Relaxed structures from a DFT study of a vacancy of N in BN (P63/mmc); at the measured lattice

They can include metastable forms, forms that only their symmetry keeps from distorting, and reference structures, such as a clean host or a free molecule. Many lattices were held, and may come from another functional. Learned potentials proposed many of the starting structures, and made any amorphous part.

A supercell with the defect (84 B and 83 N atoms, net moment 1 μB), relaxed in HSE06:
167
Lattice="-8.764 6.5056 -6.661 -8.764 6.5056 6.661 8.764 6.5056 -6.661" pbc="T T T"
N 0.004 11.585 -11.656
B -1.251 12.308 -11.656
N -1.25 13.757 -11.661
B -6.251 9.404 -8.331
B -3.747 9.405 -8.325
B -1.244 9.405 -8.325
B 1.26 9.404 -8.331
B 3.765 9.403 -8.329
N -4.999 10.127 -8.332
N -2.495 10.128 -8.325
N 0.008 10.127 -8.332
N 2.513 10.127 -8.331
B -4.999 11.573 -8.338
B -2.495 11.574 -8.332
B 0.008 11.573 -8.337
N -6.251 12.295 -8.336
N -3.748 12.296 -8.349
N -1.243 12.296 -8.348
B -6.251 13.741 -8.333
B -3.747 13.741 -8.34
B -1.243 13.741 -8.34
N -4.999 14.464 -8.334
N -2.495 14.464 -8.335
B -4.999 15.91 -8.33
N -6.251 16.632 -8.328
N -4.909 11.585 -5.09
N -0.102 11.585 -5.091
B -3.608 12.288 -5.104
B -1.404 12.287 -5.105
N -6.253 5.08 -4.991
N -3.756 5.088 -4.976
N -1.255 5.088 -4.977
N 1.242 5.08 -4.992
N 3.749 5.079 -4.995
N 6.259 5.079 -4.994
B -7.507 5.804 -4.994
B -5.005 5.812 -4.984
B -2.505 5.81 -4.968
B -0.006 5.812 -4.985
B 2.496 5.804 -4.995
B 5.004 5.803 -4.996
N -7.505 7.253 -4.998
N -5 7.262 -4.982
N -0.011 7.262 -4.983
N 2.494 7.253 -4.998
N 5.003 7.251 -5
B -8.759 7.975 -5.003
B -6.253 7.98 -4.994
B -1.263 7.987 -4.95
B 1.242 7.98 -4.995
B 3.749 7.975 -5.004
B 6.259 7.974 -5.002
N -8.755 9.423 -5.011
N -6.243 9.427 -5.013
N 1.232 9.426 -5.014
N 3.744 9.422 -5.012
B -10.012 10.142 -5.007
B -7.496 10.144 -5.022
B -4.987 10.148 -5.004
B -0.024 10.148 -5.005
B 2.485 10.144 -5.023
N -10.005 11.588 -5.006
N -7.471 11.589 -5.029
B -8.74 12.306 -5.013
B -6.196 12.304 -5.048
N -6.233 13.746 -5.019
N -3.72 13.734 -4.977
N -1.292 13.734 -4.977
N -8.751 13.752 -5.006
B -10.011 14.473 -4.998
B -7.495 14.47 -5.006
B -4.983 14.46 -4.986
B -2.506 14.498 -4.97
N -10.013 15.92 -4.994
N -7.502 15.918 -4.995
N -4.996 15.914 -4.98
B -8.758 16.642 -4.994
B -6.25 16.641 -4.989
N -2.505 7.258 -4.948
B -3.748 7.987 -4.95
N -3.739 9.444 -4.903
N -1.272 9.444 -4.903
B -2.505 10.168 -4.735
B -2.495 2.898 -1.664
B 0.009 2.898 -1.668
N -3.747 3.621 -1.664
N -1.243 3.621 -1.664
N 1.261 3.621 -1.671
B -6.252 5.067 -1.67
B -3.747 5.066 -1.66
B -1.243 5.066 -1.66
B 1.261 5.067 -1.67
N -7.503 5.79 -1.674
N -4.999 5.789 -1.663
N -2.495 5.789 -1.655
N 0.009 5.789 -1.663
B -7.504 7.236 -1.671
B -4.999 7.235 -1.657
B 0.009 7.235 -1.657
N -8.755 7.959 -1.673
N -6.251 7.958 -1.663
N 1.261 7.958 -1.663
B -11.259 9.404 -1.669
B -8.755 9.404 -1.669
B -6.251 9.404 -1.661
B 1.26 9.404 -1.661
N -12.511 10.127 -1.667
N -10.007 10.127 -1.667
N -7.503 10.127 -1.667
N -4.999 10.127 -1.651
N 0.009 10.127 -1.651
B -15.016 11.573 -1.667
B -12.511 11.573 -1.665
B -10.007 11.573 -1.665
B -7.503 11.573 -1.667
B -4.998 11.573 -1.658
B -2.495 11.571 -1.653
B 0.008 11.573 -1.658
N -13.763 12.295 -1.666
N -11.259 12.296 -1.662
N -8.755 12.295 -1.666
N -6.251 12.295 -1.668
N -3.747 12.295 -1.655
N -1.243 12.295 -1.656
B -13.763 13.741 -1.665
B -11.259 13.742 -1.661
B -8.755 13.741 -1.665
B -6.251 13.741 -1.669
B -3.747 13.74 -1.664
B -1.243 13.74 -1.665
N -15.015 14.464 -1.669
N -12.511 14.464 -1.66
N -10.007 14.464 -1.661
N -7.503 14.464 -1.669
N -4.999 14.463 -1.668
N -2.495 14.463 -1.664
B -2.495 7.235 -1.646
N -3.747 7.957 -1.644
N -1.243 7.957 -1.644
B -3.747 9.404 -1.636
B -1.243 9.404 -1.636
N -2.495 10.124 -1.617
N -6.304 5.083 1.631
B -7.579 5.798 1.612
B -5.035 5.8 1.648
N -7.542 7.241 1.642
N -2.506 2.916 1.657
B -3.764 3.637 1.653
N -3.77 5.083 1.655
B -2.505 5.801 1.659
N -5.024 7.246 1.655
N -2.506 7.247 1.663
B -8.793 7.954 1.674
B -6.28 7.964 1.654
B -3.764 7.967 1.663
N -11.27 9.431 1.694
N -8.779 9.408 1.681
N -6.273 9.412 1.665
N -3.762 9.414 1.667
B -12.52 10.148 1.687
B -10.019 10.147 1.687
B -7.525 10.135 1.671
B -5.017 10.136 1.667
B -2.506 10.137 1.667
N -7.503 5.789 4.994
B -7.503 7.235 4.992
N -8.755 7.958 4.993
